Relaxed surfaces of ZnGeAl2N4 (Pmn21)

Miller indices refer to the conventional cell with roughly a = 6.3 Å, b = 5.5 Å, c = 5.1 Å. A slab's termination, or an adsorbate's site, needn't be the most stable one. Unless it was free, the lattice is the bulk crystal's, which may come from another functional.

A (010) slab with H added as an adsorbate (8 Al, 4 Ge, 1 H, 16 N and 4 Zn atoms, net moment 1 μB), relaxed in RPBE with the first 20 atoms held:
33
Lattice="5.1821 0 0 0 6.4217 0 0 0 23.1713" pbc="T T F"
N 3.093 0 5.716
Zn 4.992 0 5.931
N 3.298 3.211 5.943
Ge 5.063 3.211 6.12
Al 2.629 1.539 6.581
Al 2.629 4.883 6.581
N 0.706 1.685 6.708
N 0.706 4.737 6.708
N 3.27 1.514 8.462
N 3.27 4.908 8.462
Al 5.178 1.598 8.554
Al 5.178 4.824 8.554
N 0.703 0 9.276
Ge 2.606 0 9.36
Zn 2.604 3.211 9.39
N 0.506 3.211 9.462
N 3.097 0 11.209
Zn 0.013 0 11.282
Ge 0.015 3.211 11.311
N 3.294 3.211 11.395
Al 2.607 1.591 12.149
Al 2.607 4.831 12.149
N 0.694 1.713 12.222
N 0.694 4.708 12.222
N 3.3 1.504 13.953
Al 0.023 1.574 14.035
Al 0.024 4.846 14.035
N 3.3 4.918 13.953
Zn 2.524 3.211 14.597
N 0.725 0 14.725
Ge 2.567 0 14.936
N 0.547 3.21 14.908
H 0.332 3.209 15.911

A (010) slab (8 Al, 4 Ge, 16 N and 4 Zn atoms), relaxed in RPBE with the first 20 atoms held:
32
Lattice="5.1821 0 0 0 6.4217 0 0 0 23.1713" pbc="T T F"
N 3.093 0 5.716
Zn 4.992 0 5.931
N 3.298 3.211 5.943
Ge 5.063 3.211 6.12
Al 2.629 1.539 6.581
Al 2.629 4.883 6.581
N 0.706 1.685 6.708
N 0.706 4.737 6.708
N 3.27 1.514 8.462
N 3.27 4.908 8.462
Al 5.178 1.598 8.554
Al 5.178 4.824 8.554
N 0.703 0 9.276
Ge 2.606 0 9.36
Zn 2.604 3.211 9.39
N 0.506 3.211 9.462
N 3.097 0 11.209
Zn 0.013 0 11.282
Ge 0.015 3.211 11.311
N 3.294 3.211 11.395
Al 2.588 1.613 12.117
Al 2.588 4.808 12.116
N 0.679 1.697 12.207
N 0.679 4.725 12.207
N 3.297 1.525 13.961
N 3.297 4.896 13.96
Al 0.036 1.673 14.088
Al 0.036 4.748 14.088
Ge 2.47 -0.001 14.55
N 0.706 0 14.724
Zn 2.4 3.212 14.738
N 0.502 3.211 14.952
